Relaxed surfaces of Nd2Ti3O9 (Cm)

Miller indices refer to the conventional cell with roughly a = 17.2 Å, b = 7.7 Å, c = 10.9 Å, beta = 108.4°. A slab's termination, or an adsorbate's site, needn't be the most stable one. Unless it was free, the lattice is the bulk crystal's, which may come from another functional.

A (20-1) slab (16 Nd, 72 O and 24 Ti atoms), relaxed in r2SCAN with the first 48 atoms held:
112
Lattice="7.7308 0 0 3.8654 11.5671 0 0 0 29.4064" pbc="T T F"
O 7.731 3.468 11.747
O 7.731 11.441 11.725
O 2.224 1.911 11.793
O 5.507 1.911 11.793
O 3.865 7.493 11.765
Ti 5.883 11.481 11.947
Ti 9.579 11.481 11.947
Ti 1.842 3.96 11.979
Ti 5.889 3.96 11.979
Ti 5.962 7.728 11.967
Ti 9.5 7.728 11.967
O 5.392 9.653 12.028
O 10.07 9.653 12.028
O 5.838 5.797 12.067
O 9.623 5.797 12.067
O 7.731 0.326 12.204
O 7.731 7.968 12.198
O 3.865 4.042 12.289
Nd 3.865 2.009 13.709
O 1.779 3.581 13.849
O 5.952 3.581 13.849
Nd 3.865 5.872 13.849
O 2.108 0.207 13.903
O 5.623 0.207 13.903
O 5.43 7.786 13.897
O 10.032 7.786 13.897
Nd 3.865 9.613 13.9
Nd 7.731 1.928 13.964
O 3.865 3.668 15.442
O 3.865 11.327 15.53
O 2.161 5.785 15.673
O 5.57 5.785 15.673
O 7.731 7.549 15.725
Ti 5.848 7.653 15.735
Ti 9.613 7.653 15.735
Ti 2.02 0.04 15.836
Ti 5.711 0.04 15.836
O 1.584 1.944 15.869
O 6.147 1.944 15.869
Ti 1.987 3.898 15.873
Ti 5.744 3.898 15.873
O 7.731 4.05 16.031
O 3.865 8.033 15.975
O 5.942 9.68 16.018
O 9.52 9.68 16.018
O 3.865 0.211 16.098
Nd 3.865 9.701 17.649
Nd 7.731 9.508 17.706
O 7.731 7.669 7.732
O 7.731 0.056 7.918
O 3.865 3.718 7.957
O 5.704 9.606 7.997
O 9.758 9.606 7.997
O 2.08 5.8 8.057
O 5.651 5.8 8.057
O 3.865 0.085 8.213
Ti 1.928 3.966 8.245
Ti 5.803 3.966 8.245
Ti 5.969 7.712 8.25
Ti 9.493 7.712 8.25
Ti 5.787 11.43 8.211
Ti 9.674 11.43 8.211
O 7.731 3.801 8.253
O 1.895 1.916 8.403
O 5.836 1.916 8.403
O 3.865 7.719 8.418
Nd 3.865 1.967 9.807
Nd 7.731 1.827 9.862
Nd 3.865 5.903 9.936
O 2.284 3.973 10.043
O 5.446 3.973 10.043
Nd 3.865 9.471 9.994
O 5.443 11.427 10.022
O 10.019 11.427 10.022
O 5.905 7.755 10.05
O 9.556 7.755 10.05
Nd 7.731 2.011 17.702
O 1.955 3.925 17.743
O 5.775 3.925 17.743
Nd 7.731 5.729 17.706
O 6.065 7.644 17.726
O 9.397 7.644 17.726
O 1.578 0.076 17.774
O 6.153 0.076 17.774
O 7.731 3.57 19.419
O 5.477 9.631 19.441
O 9.985 9.631 19.441
O 7.731 11.173 19.544
Ti 1.985 0.125 19.731
Ti 5.746 0.125 19.731
O 6.272 5.824 19.68
O 9.189 5.824 19.68
O 3.865 7.625 19.729
Ti 5.744 7.653 19.687
Ti 9.718 7.653 19.687
O 7.731 8.146 19.66
Ti 2.089 3.922 19.758
Ti 5.642 3.922 19.758
O 7.731 0.23 19.913
O 2.003 1.954 19.876
O 5.727 1.954 19.876
O 3.865 4.184 19.931
Nd 7.731 2.205 21.338
Nd 3.865 9.658 21.254
Nd 7.731 9.666 21.398
Nd 7.731 5.822 21.484
O 1.445 3.993 21.57
O 6.286 3.993 21.57
O 5.994 7.948 21.563
O 9.468 7.948 21.563
O 5.781 11.125 21.563
O 9.681 11.125 21.563

A (010) slab (24 Nd, 108 O and 36 Ti atoms), relaxed in r2SCAN with the first 76 atoms held:
168
Lattice="10.906 0 0 5.3917 16.296 0 0 0 27.044" pbc="T T F"
O 4.35 3.909 11.435
O 9.399 6.665 11.446
Ti 2.732 8.166 11.426
Ti 11.037 5.439 11.539
Ti 5.398 5.504 11.498
O 4.032 6.734 11.549
Ti 8.16 8.152 11.502
Ti 5.395 10.844 11.535
Ti 10.988 10.824 11.505
O 1.35 1.401 11.625
Ti 2.699 2.696 11.644
O 4.046 9.549 11.553
Ti 13.733 13.587 11.639
O 6.728 14.882 11.63
Ti 5.464 0.004 11.677
Ti 8.292 2.676 11.674
O 7.046 12.057 11.743
Ti 8.094 13.652 11.68
O 12.095 14.813 11.733
Ti 0.037 0.018 11.753
O 6.707 1.494 11.764
O 1.501 4.168 11.818
O 6.983 4.192 11.88
O 6.784 9.47 11.938
O 12.315 12.159 11.929
O 6.783 6.812 11.981
O 12.238 6.837 11.958
O 12.229 9.479 11.995
O 10.61 0.023 13.522
O 3.166 2.839 13.522
O 8.477 2.805 13.522
Nd 5.564 2.901 13.522
O 5.122 5.341 13.522
Nd 2.724 5.523 13.522
Nd 8.235 5.522 13.522
O 10.598 5.536 13.522
O 3.042 8.144 13.522
Nd 10.939 8.122 13.522
Nd 5.404 8.18 13.522
O 8.574 8.172 13.522
O 5.176 10.839 13.522
Nd 8.138 10.811 13.522
Nd 13.675 10.777 13.522
O 10.515 10.932 13.522
O 8.606 13.47 13.522
Nd 11.029 13.495 13.522
O 13.813 13.521 13.522
O 10.549 16.235 13.522
O 12.229 9.479 15.049
O 6.783 6.812 15.063
O 12.238 6.837 15.086
O 6.784 9.47 15.106
O 12.315 12.159 15.115
O 1.501 4.168 15.226
O 6.983 4.192 15.164
Ti 0.037 0.018 15.291
O 6.707 1.494 15.28
O 7.046 12.057 15.301
O 12.095 14.813 15.311
Ti 5.464 0.004 15.367
O 1.35 1.401 15.419
Ti 2.699 2.696 15.4
Ti 8.292 2.676 15.37
Ti 13.733 13.587 15.405
Ti 8.094 13.652 15.364
O 6.728 14.882 15.414
Ti 11.037 5.439 15.505
Ti 5.398 5.504 15.546
O 4.032 6.734 15.495
Ti 8.16 8.152 15.542
O 4.046 9.549 15.491
Ti 5.395 10.844 15.509
Ti 10.988 10.824 15.539
O 4.35 3.909 15.609
O 9.399 6.665 15.598
Ti 2.732 8.166 15.618
O 3.53 6.579 7.517
O 3.487 9.75 7.548
O 5.096 4.04 7.566
O 5.103 12.281 7.615
O 10.833 4.049 7.675
O 9.151 6.388 7.725
O 9.131 9.673 7.837
Ti 5.083 5.674 7.95
Ti 10.936 5.727 7.911
Ti 2.722 8.149 7.928
O 10.376 12.122 7.92
O 4.13 0.636 8.04
Ti 8.34 8.019 7.961
Ti 10.834 10.466 7.979
Ti 5.042 10.642 8.001
O 14.93 15.679 7.999
O 9.601 0.853 8.056
O 9.598 15.466 8.098
Nd 5.197 14.057 9.345
Nd 5.17 2.334 9.392
Nd 11.066 2.281 9.414
Nd 10.963 14.001 9.462
O 5.855 5.619 9.609
O 11.135 5.786 9.639
O 7.782 7.913 9.602
O 13.26 8.123 9.64
O 5.901 10.602 9.599
O 7.705 13.494 9.623
O 5.903 16.265 9.636
O 5.941 0.069 9.748
Nd 8.208 0.076 9.733
O 2.555 2.518 9.674
O 7.724 2.889 9.697
O 11.266 10.38 9.658
Nd 8.206 11.318 9.651
O 13.305 13.824 9.712
Nd 8.215 5.127 9.767
Nd 8.157 16.235 9.77
O 9.77 12.292 11.104
O 9.58 1.381 11.163
O 9.691 4.038 11.168
O 9.513 14.873 11.227
O 14.959 15.014 11.247
O 4.1 1.285 11.322
O 4.237 12.273 11.257
O 9.346 9.649 11.4
O 9.346 9.649 15.644
O 4.1 1.285 15.722
O 4.237 12.273 15.787
O 9.513 14.873 15.817
O 14.959 15.014 15.797
O 9.58 1.381 15.881
O 9.691 4.038 15.876
O 9.77 12.292 15.94
O 5.941 0.069 17.296
Nd 8.208 0.076 17.311
O 7.724 2.889 17.347
Nd 8.215 5.127 17.277
O 13.305 13.824 17.332
Nd 8.157 16.235 17.274
O 2.555 2.518 17.37
O 5.855 5.619 17.436
O 11.135 5.786 17.405
O 7.782 7.913 17.442
O 13.26 8.123 17.404
O 11.266 10.38 17.386
O 5.901 10.602 17.445
Nd 8.206 11.318 17.393
O 7.705 13.494 17.421
O 5.903 16.265 17.408
Nd 11.066 2.281 17.63
Nd 10.963 14.001 17.582
Nd 5.17 2.334 17.652
Nd 5.197 14.057 17.699
O 9.598 15.466 18.946
O 4.13 0.636 19.004
O 9.601 0.853 18.988
Ti 5.042 10.642 19.043
O 14.93 15.679 19.045
Ti 5.083 5.674 19.094
Ti 10.936 5.727 19.133
Ti 8.34 8.019 19.083
Ti 2.722 8.149 19.116
Ti 10.834 10.466 19.065
O 10.376 12.122 19.124
O 9.131 9.673 19.207
O 9.151 6.388 19.319
O 10.833 4.049 19.369
O 5.103 12.281 19.429
O 5.096 4.04 19.478
O 3.53 6.579 19.527
O 3.487 9.75 19.496

A (20-1) slab (16 Nd, 72 O and 24 Ti atoms), relaxed in r2SCAN with the first 49 atoms held:
112
Lattice="7.7308 0 0 3.8654 11.5671 0 0 0 29.3337" pbc="T T F"
O 2.301 0.045 11.69
O 5.43 0.045 11.69
Nd 3.865 1.872 11.693
O 1.758 4.033 11.696
O 5.973 4.033 11.696
Nd 3.865 5.754 11.757
O 7.731 7.494 13.235
O 3.865 3.586 13.323
O 6.026 9.612 13.466
O 9.435 9.612 13.466
O 3.865 11.375 13.518
Ti 5.748 11.479 13.528
Ti 9.714 11.479 13.528
Ti 1.845 3.866 13.629
Ti 5.886 3.866 13.629
O 2.281 5.77 13.662
O 5.449 5.77 13.662
Ti 5.853 7.724 13.666
Ti 9.609 7.724 13.666
O 3.865 0.292 13.768
O 1.789 1.939 13.811
O 5.942 1.939 13.811
O 3.865 7.876 13.824
O 7.731 4.037 13.891
Nd 3.865 1.96 15.442
Nd 7.731 1.767 15.499
O 5.834 7.77 15.535
O 9.627 7.77 15.535
O 5.459 11.48 15.541
O 10.003 11.48 15.541
O 2.324 3.899 15.55
O 5.406 3.899 15.55
Nd 3.865 5.841 15.551
Nd 3.865 9.541 15.563
O 7.731 3.468 17.222
O 3.865 7.493 17.24
O 7.731 11.441 17.201
O 2.224 1.911 17.269
O 5.507 1.911 17.269
Ti 5.962 7.728 17.442
Ti 9.5 7.728 17.442
Ti 5.883 11.481 17.423
Ti 9.579 11.481 17.423
Ti 1.842 3.96 17.454
Ti 5.889 3.96 17.454
O 5.838 5.797 17.543
O 9.623 5.797 17.543
O 5.392 9.653 17.503
O 10.07 9.653 17.503
O 2.35 0.017 7.833
O 5.38 0.017 7.833
O 2.294 3.938 7.816
O 5.437 3.938 7.816
O 6.146 7.505 7.835
O 9.316 7.505 7.835
Nd 3.865 1.82 7.948
Nd 3.865 5.602 8.039
Nd 7.731 5.793 7.978
Nd 7.731 9.648 8.092
O 7.731 3.637 9.413
O 3.865 7.236 9.624
Ti 5.672 11.535 9.618
Ti 9.79 11.535 9.618
O 7.731 0.223 9.67
Ti 1.835 3.741 9.703
Ti 5.896 3.741 9.703
O 6.159 5.714 9.691
O 9.303 5.714 9.691
Ti 5.722 7.778 9.727
Ti 9.74 7.778 9.727
O 5.693 9.597 9.672
O 9.769 9.597 9.672
O 2.388 1.93 9.761
O 5.343 1.93 9.761
O 7.731 11.143 9.811
O 3.865 4.201 9.97
O 7.731 7.946 9.997
Nd 7.731 5.829 11.615
O 5.677 7.426 11.625
O 9.784 7.426 11.625
Nd 7.731 9.718 11.734
O 7.731 7.971 17.622
O 7.731 0.354 17.718
O 3.865 4.018 17.86
O 2.172 0.159 19.375
O 5.559 0.159 19.375
Nd 3.865 2.048 19.38
O 1.687 3.635 19.358
O 6.044 3.635 19.358
O 5.549 7.742 19.381
O 9.912 7.742 19.381
Nd 3.865 5.909 19.528
Nd 7.731 1.846 19.598
Nd 3.865 9.582 19.595
O 3.865 3.827 20.937
O 3.865 11.543 21.013
Ti 1.832 3.923 21.17
Ti 5.898 3.923 21.17
O 2.048 5.756 21.233
O 5.683 5.756 21.233
Ti 5.905 7.744 21.169
Ti 9.556 7.744 21.169
Ti 5.936 11.532 21.192
Ti 9.526 11.532 21.192
O 1.915 1.917 21.286
O 5.816 1.917 21.286
O 3.865 7.737 21.334
O 5.729 9.656 21.288
O 9.733 9.656 21.288
O 7.731 3.808 21.546
O 7.731 7.685 21.523
O 3.865 0.062 21.633

A (110) slab (16 Nd, 72 O and 24 Ti atoms), relaxed in r2SCAN with the first 46 atoms held:
112
Lattice="9.4127 0 0 -3.1235 10.4491 0 0 0 29.5015" pbc="T T F"
O 5.477 5.823 12.211
O 7.034 0.698 12.376
O 1.526 3.811 12.474
Nd 0.811 6.126 12.463
O -0.01 8.787 12.452
O 6.16 3.295 12.757
O 4.57 8.502 12.805
Ti 7.086 5.007 12.928
Ti 5.537 10.262 12.854
O -1.371 6.586 13.515
O 4.786 1.205 13.602
O 0.064 1.414 13.578
Nd 3.962 4.051 13.614
O 3.176 6.297 13.562
Nd 2.405 9.365 13.628
O -0.969 3.976 13.935
O -2.543 9.199 13.904
Ti 0.759 3.047 14.06
Ti -0.817 8.462 14.125
O 0.944 7.508 14.476
Nd 7.022 2.112 14.742
O 2.466 2.464 14.687
O 6.121 5.151 14.745
Nd 5.487 7.43 14.766
O 4.606 10.307 14.757
O -0.223 10.069 14.921
O 1.283 4.859 14.967
Ti 3.903 1.17 15.395
Ti 2.306 6.53 15.431
O 4.859 2.906 15.62
O 3.316 8.127 15.564
Nd 0.677 0.231 15.88
O 5.417 0.215 15.933
Nd -0.901 5.512 15.88
O -1.589 7.773 15.875
O 0.148 2.576 15.958
O 3.746 5.306 16.019
Ti 5.427 4.511 16.579
Ti 3.815 9.748 16.641
O 7.178 3.598 16.72
O 5.585 8.815 16.73
O 2.873 1.349 17.03
Nd 2.133 3.631 17.004
O 1.382 6.447 17.045
O 7.856 0.93 17.144
O 6.336 6.076 17.267
O 4.252 7.016 7.545
O 5.895 1.618 7.654
O 0.19 6.052 7.921
Nd -0.759 8.115 8.153
O 6.561 9.245 8.363
Ti 5.486 7.714 8.595
Ti 7.213 2.208 8.658
O 7.542 4.023 8.66
O 6.885 6.553 8.819
O 8.718 1.221 8.856
Nd 2.408 6.429 8.87
O 1.48 8.556 8.922
Nd 4.075 1.43 9.099
O 3.554 3.78 9.112
Ti -0.671 5.334 9.407
O -0.589 9.958 9.525
Ti 0.692 0.306 9.64
O 1.749 1.912 9.913
O 0.88 4.608 9.971
O 6.084 2.343 10.14
Nd 5.573 4.723 10.088
O 4.55 7.39 10.113
O -0.179 7.13 10.303
Ti 2.331 3.525 10.61
Ti 0.771 8.906 10.667
O 4.717 0.153 10.998
O 3.081 5.461 11.02
O 7.813 4.978 11.231
O 6.359 10.204 11.207
O 3.911 2.811 11.501
O 2.223 7.914 11.575
Ti 5.494 1.672 11.903
Ti 3.92 6.979 11.851
Ti 8.488 2.616 17.629
Ti -2.349 7.993 17.64
O -0.039 4.402 17.856
O -1.548 9.651 18.025
O 4.9 4.096 18.299
O 3.175 9.361 18.318
O -0.9 6.97 18.451
O 0.786 2.035 18.632
Ti 2.184 0.888 18.819
Ti 0.85 6.101 18.841
O 2.286 4.728 19.228
Nd 6.971 5.184 19.316
O 3.497 2.093 19.429
O 7.752 2.924 19.359
O 6.273 7.777 19.41
O 1.5 7.556 19.635
Ti 3.865 4.067 20.103
Ti 2.618 9.095 20.145
O -0.25 5.462 20.39
O 2.016 0.223 20.529
Nd -0.804 8.279 20.545
O 4.927 5.626 20.573
O 6.133 0.504 20.658
Nd 0.623 3.397 20.686
Ti 6.991 2.098 20.83
Ti 5.395 7.384 20.956
O 5.51 3.107 21.086
O 3.894 8.393 21.191
O 1.109 9.406 21.243
Nd 3.964 1.228 21.465
O 2.84 3.458 21.506
O 8.373 2.352 21.896
O 6.868 7.537 21.917

A (100) slab (16 Nd, 72 O and 24 Ti atoms), relaxed in r2SCAN with the first 46 atoms held:
112
Lattice="7.7308 0 0 0 10.906 0 0 0 31.6593" pbc="T T F"
O 2.301 1.364 13.081
O 5.43 1.364 13.081
O 2.324 6.819 13.107
O 5.406 6.819 13.107
O 1.892 9.569 13.184
O 5.838 9.569 13.184
O 1.789 4.203 13.253
O 5.942 4.203 13.253
O 3.865 3.003 14.383
Nd 3.865 5.367 14.396
Ti 1.842 8.204 14.415
Ti 5.889 8.204 14.415
Nd 3.865 10.878 14.396
O 0 2.484 14.546
Ti 1.883 2.565 14.48
Ti 5.848 2.565 14.48
Nd 0 5.269 14.572
O 0 7.691 14.597
O 3.865 8.48 14.578
O 2.224 6.619 15.727
O 5.507 6.619 15.727
O 2.161 1.195 15.751
O 5.57 1.195 15.751
O 1.593 3.983 15.908
O 6.137 3.983 15.908
O 1.779 9.252 16.01
O 5.952 9.252 16.01
Nd 3.865 8.038 17.018
O 3.865 5.125 17.114
O 0 5.783 17.135
O 3.865 10.436 17.079
O 0 0.216 17.228
Ti 2.017 5.31 17.243
Ti 5.713 5.31 17.243
Ti 1.987 10.903 17.223
Ti 5.744 10.903 17.223
Nd 0 2.622 17.29
Nd 0 8.159 17.256
O 2.108 6.895 18.425
O 5.623 6.895 18.425
O 1.969 1.346 18.517
O 5.762 1.346 18.517
O 1.527 4.069 18.588
O 6.204 4.069 18.588
O 1.584 9.513 18.597
O 6.147 9.513 18.597
O 2.235 1.159 7.868
O 5.496 1.159 7.868
O 1.968 6.429 8.088
O 5.763 6.429 8.088
O 0 2.984 8.607
O 3.865 8.48 8.714
Ti 1.89 2.425 8.944
Ti 5.841 2.425 8.944
O 3.865 3.114 8.937
Nd 0 5.372 9.011
O 0 7.9 9.128
Ti 1.913 7.954 9.121
Ti 5.818 7.954 9.121
Nd 3.865 10.84 9.143
Nd 3.865 5.43 9.18
O 1.825 4.339 10.21
O 5.906 4.339 10.21
O 2.01 9.609 10.289
O 5.721 9.609 10.289
O 2.269 1.43 10.452
O 5.462 1.43 10.452
O 2.401 6.927 10.542
O 5.33 6.927 10.542
O 0 0.24 11.695
O 0 5.745 11.709
Ti 1.771 10.834 11.702
Ti 5.96 10.834 11.702
Nd 3.865 2.621 11.787
O 3.865 5.007 11.78
Ti 1.86 5.384 11.779
Ti 5.871 5.384 11.779
O 3.865 10.65 11.798
Nd 3.865 8.283 11.866
Nd 0 0.067 19.806
O 0 2.432 19.9
Nd 0 5.317 19.946
O 0 7.7 19.862
Ti 2.008 8.09 19.905
Ti 5.723 8.09 19.905
Ti 2.097 2.601 19.98
Ti 5.634 2.601 19.98
O 3.865 2.949 19.968
O 3.865 8.433 20.05
O 1.601 4.118 21.23
O 6.13 4.118 21.23
O 1.456 9.61 21.151
O 6.274 9.61 21.151
O 1.868 1.393 21.401
O 5.863 1.393 21.401
O 2.016 7.019 21.469
O 5.715 7.019 21.469
Nd 0 2.618 22.539
Nd 0 8.117 22.515
Nd 3.865 8.054 22.643
Ti 1.953 10.638 22.569
O 3.865 10.586 22.557
Ti 5.778 10.638 22.569
Ti 1.979 5.108 22.741
Ti 5.752 5.108 22.741
O 0 5.792 22.739
O 0 0.263 22.975
O 3.865 5.671 23.068
O 1.901 9.114 23.6
O 5.83 9.114 23.6
O 1.631 3.843 23.816
O 6.1 3.843 23.816

A (111) slab (16 Nd, 72 O and 24 Ti atoms), relaxed in r2SCAN with the first 44 atoms held:
112
Lattice="9.4127 0 0 0.0512 13.368 0 0 0 26.6656" pbc="T T F"
O 4.115 9.133 11.68
O 7.242 0.272 11.809
Ti 2.422 3.468 11.866
O 0.796 4.472 11.921
Ti 8.709 5.589 11.935
Nd 8.483 9.014 11.94
Nd 2.373 0.054 12.017
Ti 5.481 1.269 12.009
Ti 5.446 7.72 11.983
Ti 2.364 9.986 12.037
O 0.682 10.956 11.975
Nd 5.448 11.205 11.965
Nd 8.703 2.298 12.057
Ti 8.655 12.308 12.113
O 3.755 2.013 12.205
O 7.101 6.822 12.301
O 0.202 0.232 13.061
O 4.76 13.135 13.141
O 7.961 4.264 13.231
O 1.751 8.672 13.22
O 6.284 9.23 13.163
O 3.238 4.454 13.32
O 3.273 10.961 13.441
O 7.731 11.393 13.446
O 6.075 2.223 13.527
O 1.492 2.512 13.512
O 9.335 6.487 13.603
O 4.7 7.075 13.631
O 2.47 0.209 14.415
O 8.651 8.929 14.458
Ti 3.933 5.595 14.584
Ti 0.848 7.858 14.643
Nd 3.851 2.243 14.665
O 8.592 2.202 14.701
Ti 7.077 3.297 14.742
Nd 0.784 4.442 14.677
Nd 7.136 6.684 14.728
Ti 7.137 10.176 14.724
Ti 0.701 1.05 14.826
O 5.64 4.77 14.814
Nd 3.985 9.054 14.831
Ti 3.904 12.35 14.809
O 2.206 6.452 14.963
O 5.428 11.019 15.019
O 5.093 13.113 7.934
O 6.686 4.232 8.109
O 4.627 5.861 8.111
O 6.202 8.756 8.055
O 2.992 10.879 8.248
O 8.971 6.697 8.267
O 7.992 11.411 8.273
O 2.189 0.097 8.808
O 8.604 1.871 8.835
Nd 6.735 6.555 8.852
O 2.366 7.079 8.953
Ti 7.099 9.986 9.045
Ti 3.96 12.35 8.983
Nd 3.99 9.063 9.226
Ti 7.395 3.324 9.329
Ti 0.574 7.606 9.321
Nd 0.9 11.093 9.307
Nd 6.942 13.218 9.307
Ti 0.828 1.105 9.37
Ti 3.562 5.776 9.443
O 8.892 9.185 9.358
O 5.428 10.979 9.528
O 0.119 13.139 10.346
O 3.083 4.197 10.361
O 7.976 4.672 10.429
O 1.829 9.205 10.353
O 4.84 0.034 10.573
O 6.436 2.334 10.602
O 4.738 6.681 10.577
O 6.536 8.648 10.584
O 1.37 2.023 10.826
O 7.668 11.164 10.875
O 3.019 11.537 10.857
O 9.417 7.035 10.961
O 0.103 12.986 15.716
O 4.834 0.275 15.806
O 8.071 4.698 15.832
O 6.267 8.625 15.795
O 3.296 4.154 15.901
O 1.732 9.097 15.904
O 1.571 2.139 16.131
O 6.208 2.661 16.316
O 4.409 6.611 16.31
O 9.232 7.17 16.261
O 3.233 11.495 16.35
O 7.743 10.772 16.459
Ti 8.691 12.232 17.061
O 0.955 4.69 17.186
Nd 5.319 4.636 17.333
O 4.052 9.262 17.292
Ti 2.195 10.117 17.335
Ti 5.373 0.95 17.406
Ti 2.476 3.389 17.385
Ti 8.8 5.776 17.393
O 6.926 6.415 17.517
Nd 5.533 11.136 17.46
O 4.005 2.267 17.635
O 7.278 13.202 17.619
Ti 5.524 7.877 17.703
Nd 2.469 6.749 17.834
Nd 8.759 8.872 17.909
O 0.553 11.089 17.859
O 3.231 4.603 18.499
O 6.557 9.211 18.521
O 4.825 13.086 18.464
O 1.706 8.88 18.551
O 9.386 6.714 18.779
O 4.548 7.01 18.86
